Relaxed surfaces of SrBa2MgSi2O8 (P-3m1)

Miller indices refer to the conventional cell with roughly a = 5.6 Å, c = 7.0 Å. A slab's termination, or an adsorbate's site, needn't be the most stable one. Unless it was free, the lattice is the bulk crystal's, which may come from another functional.

A (11-20) slab (8 Ba, 4 Mg, 32 O, 8 Si and 4 Sr atoms), relaxed in r2SCAN with the first 24 atoms held:
56
Lattice="7.1939 0 0 0 9.6694 0 0 0 26.8397" pbc="T T F"
Ba 2.385 1.612 12.024
Si 5.53 1.612 12.024
O 7.124 1.612 12.024
O 4.922 3.151 12.024
Sr 0 4.835 12.024
Mg 3.597 4.835 12.024
O 2.272 6.519 12.024
O 0.07 8.058 12.024
Si 1.663 8.058 12.024
Ba 4.809 8.058 12.024
O 4.922 0.842 13.357
O 2.272 8.827 13.357
O 2.272 3.993 13.483
O 4.922 5.677 13.483
Sr 0 0 14.816
Mg 3.597 0 14.816
O 2.272 1.684 14.816
O 0.07 3.223 14.816
Si 1.663 3.223 14.816
Ba 4.809 3.223 14.816
Ba 2.385 6.446 14.816
Si 5.53 6.446 14.816
O 7.124 6.446 14.816
O 4.922 7.985 14.816
O 2.282 3.884 7.935
O 4.912 5.785 7.935
Ba 4.911 3.446 8.76
Ba 2.283 6.223 8.76
O 0.122 2.504 9.052
Si 1.677 2.973 9.11
Si 5.517 6.696 9.11
O 7.071 7.165 9.052
O 2.576 1.574 9.221
O 4.618 8.095 9.221
Mg 3.597 0 9.558
Sr 0 0 9.727
O 2.007 3.883 10.516
O 5.187 5.787 10.516
O 4.978 0.809 10.702
O 2.216 8.86 10.702
O 2.216 4.026 16.138
O 4.978 5.644 16.138
O 5.187 0.952 16.324
O 2.007 8.718 16.324
Sr 0 4.835 17.113
Mg 3.597 4.835 17.282
O 4.618 3.261 17.619
O 2.576 6.409 17.619
Si 5.517 1.862 17.73
Si 1.677 7.808 17.73
O 7.071 2.33 17.787
O 0.122 7.339 17.787
Ba 2.283 1.389 18.08
Ba 4.911 8.281 18.08
O 4.912 0.95 18.905
O 2.282 8.719 18.905

A (01-11) slab (12 Ba, 6 Mg, 48 O, 12 Si and 6 Sr atoms), relaxed in r2SCAN with the first 38 atoms held:
84
Lattice="9.1059 0 0 3.4226 10.6277 0 0 0 27.8381" pbc="T T F"
O 9.839 2.696 11.782
O 11.551 8.01 11.782
Ba 8.933 0.056 11.905
Sr 3.423 1.83 11.913
Ba 7.018 3.605 11.92
Ba 10.644 5.37 11.905
Sr 5.134 7.144 11.913
Ba 8.729 8.919 11.92
O 6.112 0.964 12.043
O 7.823 6.278 12.043
O 5.079 4.229 13.289
O 6.79 9.543 13.289
Si 6.448 0.856 13.66
Si 8.159 6.17 13.66
O 1.628 0.876 13.879
Mg 9.687 2.745 13.919
O 2.522 3.653 13.879
O 3.339 6.19 13.879
Mg 11.398 8.059 13.919
O 4.233 8.966 13.879
O 7.746 1.838 13.959
O 8.64 4.615 13.959
O 9.457 7.152 13.959
O 10.352 9.929 13.959
Si 3.82 4.635 14.178
Si 5.531 9.949 14.178
O 5.189 1.261 14.549
O 6.9 6.575 14.549
O 4.156 4.527 15.795
O 5.867 9.84 15.795
Ba 8.729 0.121 15.933
Ba 3.25 1.886 15.918
Sr 6.845 3.661 15.925
Ba 10.441 5.435 15.933
Ba 4.961 7.2 15.918
Sr 8.556 8.974 15.925
O 9.534 2.795 16.056
O 11.246 8.108 16.056
Ba 3.536 1.983 7.976
Ba 5.176 6.953 7.985
O 5.933 9.824 7.983
O 4.39 4.452 8.075
Sr 3.7 10.535 8.692
O 1.439 2.215 9.179
O 3.306 7.98 9.188
Si 6.53 9.627 9.507
Si 4.818 4.306 9.647
O 4.346 0.06 9.778
O 6.916 8.047 9.78
O 8.123 1.763 9.943
O 5.234 2.705 9.872
O 6.056 5.39 9.91
O 10.694 9.763 9.943
O 8.915 4.36 9.968
O 9.829 7.195 9.975
Mg 6.223 0.923 10.08
Si 9.389 2.825 10.149
Mg 8.028 6.213 10.052
Si 11.112 8.164 10.15
O 5.306 10.031 10.527
O 3.661 4.619 10.723
O 8.318 6.186 17.116
O 6.673 0.774 17.311
Si 0.867 2.641 17.689
Si 2.59 7.98 17.689
Mg 3.951 4.592 17.787
Mg 5.756 9.881 17.758
O 1.285 1.042 17.895
O 2.15 3.61 17.863
O 5.923 5.415 17.928
O 3.064 6.444 17.87
O 3.856 9.042 17.895
O 6.745 8.1 17.966
O 4.211 0.117 18.06
O 5.063 2.758 18.059
Si 7.161 6.499 18.191
Si 5.449 1.178 18.331
O 8.673 2.824 18.65
O 10.54 8.589 18.659
Sr 8.279 0.269 19.146
O 7.589 6.353 19.763
O 6.046 0.981 19.856
Ba 6.804 3.852 19.853
Ba 8.443 8.822 19.862

A (0001) slab (8 Ba, 4 Mg, 32 O, 8 Si and 4 Sr atoms), relaxed in r2SCAN with the first 22 atoms held:
56
Lattice="5.5826 0 0 0 9.6694 0 0 0 30.1878" pbc="T T F"
Si 2.791 1.612 13.16
Si 0 6.446 13.16
O 1.458 0.842 13.769
O 4.124 0.842 13.769
O 2.791 3.151 13.769
O 1.333 5.677 13.769
O 4.25 5.677 13.769
O 0 7.985 13.769
Ba 0 3.223 13.882
Ba 2.791 8.058 13.882
Mg 0 0 15.094
Mg 2.791 4.835 15.094
Ba 2.791 1.612 16.306
Ba 0 6.446 16.306
O 0 1.684 16.419
O 1.333 3.993 16.419
O 4.25 3.993 16.419
O 2.791 6.519 16.419
O 1.458 8.827 16.419
O 4.124 8.827 16.419
Si 0 3.223 17.027
Si 2.791 8.058 17.027
Mg 0 0.339 8.642
O 0 2.195 8.681
Ba 0 6.354 9.054
O 2.791 6.803 9.126
Ba 2.791 2.118 9.281
O 1.468 9.123 9.305
O 4.114 9.123 9.305
O 1.313 4.195 9.815
O 4.269 4.195 9.815
Si 2.791 8.27 9.795
Si 0 3.267 9.992
O 0 2.389 11.333
Sr 2.791 5.408 11.353
O 2.791 8.079 11.403
O 2.791 1.438 11.582
O 0 6.486 11.56
Sr 0 9.665 11.765
Sr 2.791 4.839 18.423
O 0 3.396 18.605
O 2.791 8.018 18.627
O 0 6.425 18.785
Sr 0 9.096 18.835
O 2.791 2.445 18.854
Si 2.791 1.567 20.196
O 1.478 0.64 20.372
O 4.104 0.64 20.372
Si 0 6.234 20.393
Ba 0 2.717 20.907
O 1.323 5.381 20.883
O 4.26 5.381 20.883
O 0 7.702 21.062
Ba 2.791 8.15 21.134
O 2.791 2.64 21.507
Mg 2.791 4.496 21.545

A (10-10) slab (12 Ba, 6 Mg, 48 O, 12 Si and 6 Sr atoms), relaxed in r2SCAN with the first 32 atoms held:
84
Lattice="7.1939 0 0 0 11.1652 0 0 0 30.3041" pbc="T T F"
Sr 0 2.791 12.735
Mg 3.597 2.791 12.735
Sr 0 8.374 12.735
Mg 3.597 8.374 12.735
O 4.922 1.333 13.577
O 4.922 4.25 13.577
O 4.922 6.916 13.577
O 4.922 9.832 13.577
Ba 2.385 0 14.346
Si 5.53 0 14.346
O 7.124 0 14.346
Ba 2.385 5.583 14.346
Si 5.53 5.583 14.346
O 7.124 5.583 14.346
O 2.272 2.791 14.419
O 2.272 8.374 14.419
O 4.922 0 15.885
O 4.922 5.583 15.885
O 0.07 2.791 15.958
Si 1.663 2.791 15.958
Ba 4.809 2.791 15.958
O 0.07 8.374 15.958
Si 1.663 8.374 15.958
Ba 4.809 8.374 15.958
O 2.272 1.458 16.727
O 2.272 4.124 16.727
O 2.272 7.041 16.727
O 2.272 9.707 16.727
Sr 0 0 17.569
Mg 3.597 0 17.569
Sr 0 5.583 17.569
Mg 3.597 5.583 17.569
Mg 3.938 5.544 8.38
Sr 6.77 11.113 8.58
O 4.85 3.991 8.712
O 4.859 7.089 8.738
O 4.753 1.374 8.852
O 4.798 9.701 8.875
O 7.119 2.432 9.035
O 7.125 8.56 9.284
Ba 2.383 2.619 9.378
Si 5.561 2.676 9.383
Ba 2.401 8.462 9.421
O 2.367 5.568 9.477
Si 5.534 8.389 9.464
O 1.895 11.127 9.582
O 5.24 2.767 11.021
Si 1.845 5.486 11.052
O 5.095 8.29 11.077
Ba 4.601 11.161 11.106
Ba 5.083 5.523 11.153
Si 1.485 11.133 11.158
O 0.303 5.142 11.277
O 7.088 11.084 11.295
O 2.67 4.239 11.742
O 2.289 6.91 11.779
O 2.157 1.33 11.852
O 2.207 9.813 11.875
O 4.987 9.726 18.429
O 4.905 1.464 18.525
O 5.037 7.044 18.452
O 4.524 4.135 18.562
O 6.891 3.232 19.027
O 0.106 8.455 19.009
Si 5.709 8.406 19.146
O 2.099 0.084 19.227
Ba 2.111 2.851 19.151
Ba 2.593 8.378 19.198
Si 5.349 2.888 19.252
O 1.954 5.607 19.283
O 5.299 8.412 20.722
O 4.827 2.806 20.827
Si 1.66 11.15 20.84
Si 1.633 5.698 20.921
Ba 4.811 5.755 20.926
Ba 4.793 11.077 20.883
O 0.069 10.979 21.02
O 0.075 5.942 21.269
O 2.395 9.838 21.429
O 2.441 7 21.453
O 2.335 1.285 21.566
O 2.344 4.383 21.593
Sr 0.424 8.427 21.725
Mg 3.256 2.83 21.924
